Relaxed structures: Cs2AuSb

One point defect at a time was put into Cs2AuSb: Sb vacancy; Sb-on-Au antisite. The perfect cell has 32 atoms. Its lattice was held, and the atoms relaxed.

A neutral Sb vacancy in Cs2AuSb (Cmcm), 32-atom cell, spin-polarized, relaxed in r2SCAN (VASP):
{"group": "Amm2", "cell": {"a": 11.726, "b": 14.571, "c": 15.981}, "sites": [["Au", "4d", 0, 0.1206, 0.8787], ["Au", "4d", 0, 0.1273, 0.3785], ["Au", "4e", 0.5, 0.0911, 0.1257], ["Au", "4e", 0.5, 0.129, 0.6201], ["Cs", "4c", 0.1648, 0, 0.535], ["Cs", "4c", 0.1792, 0, 0.0425], ["Cs", "4c", 0.3322, 0, 0.2932], ["Cs", "4c", 0.3339, 0, 0.772], ["Cs", "8f", 0.1639, 0.2493, 0.2179], ["Cs", "8f", 0.3357, 0.2481, 0.9649], ["Sb", "2a", 0, 0, 0.2586], ["Sb", "2a", 0, 0, 0.7539], ["Sb", "2b", 0.5, 0, 0.503], ["Sb", "4d", 0, 0.2462, 0.9989], ["Sb", "4e", 0.5, 0.2379, 0.2315]]}

A neutral Sb vacancy in Cs2AuSb (Cmcm), 32-atom cell, spin-polarized, relaxed in PBEsol (VASP):
{"group": "Amm2", "cell": {"a": 11.532, "b": 14.174, "c": 15.825}, "sites": [["Au", "4d", 0, 0.115, 0.8782], ["Au", "4d", 0, 0.1303, 0.3799], ["Au", "4e", 0.5, 0.0934, 0.1228], ["Au", "4e", 0.5, 0.1266, 0.6206], ["Cs", "4c", 0.1655, 0, 0.5342], ["Cs", "4c", 0.1783, 0, 0.0463], ["Cs", "4c", 0.3326, 0, 0.7759], ["Cs", "4c", 0.3331, 0, 0.2914], ["Cs", "8f", 0.1639, 0.2493, 0.2171], ["Cs", "8f", 0.3349, 0.2494, 0.9643], ["Sb", "2a", 0, 0, 0.2597], ["Sb", "2a", 0, 0, 0.7464], ["Sb", "2b", 0.5, 0, 0.4986], ["Sb", "4d", 0, 0.241, 0.001], ["Sb", "4e", 0.5, 0.2388, 0.234]]}

A neutral Sb-on-Au antisite in Cs2AuSb (Cmcm), 32-atom cell, relaxed in r2SCAN (VASP):
32
Lattice="0 7.9903 7.2854 0 -7.9903 7.2854 11.7257 0 0" pbc="T T T"
Sb 10.738 -0.002 0.008
Cs 7.904 -1.44 1.833
Sb 0.281 -1.728 1.942
Cs 4.119 -1.437 1.853
Au 5.964 -3.99 3.653
Au 5.877 4.001 3.655
Au 0.165 0.054 3.891
Cs 9.509 5.239 5.145
Cs 3.836 1.473 5.383
Cs 2.063 -2.618 5.544
Cs 9.866 -2.649 5.477
Sb 5.955 -2.076 5.496
Sb 5.728 5.945 5.458
Cs 7.747 1.366 5.555
Sb 11.664 2.055 5.617
Cs 1.724 5.609 5.602
Au 5.882 -3.994 7.333
Au 11.685 0.005 7.296
Au 5.881 4.004 7.259
Cs 1.727 -5.601 8.992
Sb 11.664 -2.041 8.981
Cs 7.746 -1.357 9.036
Sb 5.733 -5.933 9.137
Sb 5.957 2.086 9.095
Cs 2.065 2.628 9.051
Cs 9.868 2.661 9.118
Cs 3.835 -1.463 9.211
Cs 9.517 -5.236 9.436
Au 0.165 -0.04 10.708
Cs 4.117 1.449 12.74
Sb 0.279 1.742 12.658
Cs 7.904 1.446 12.759
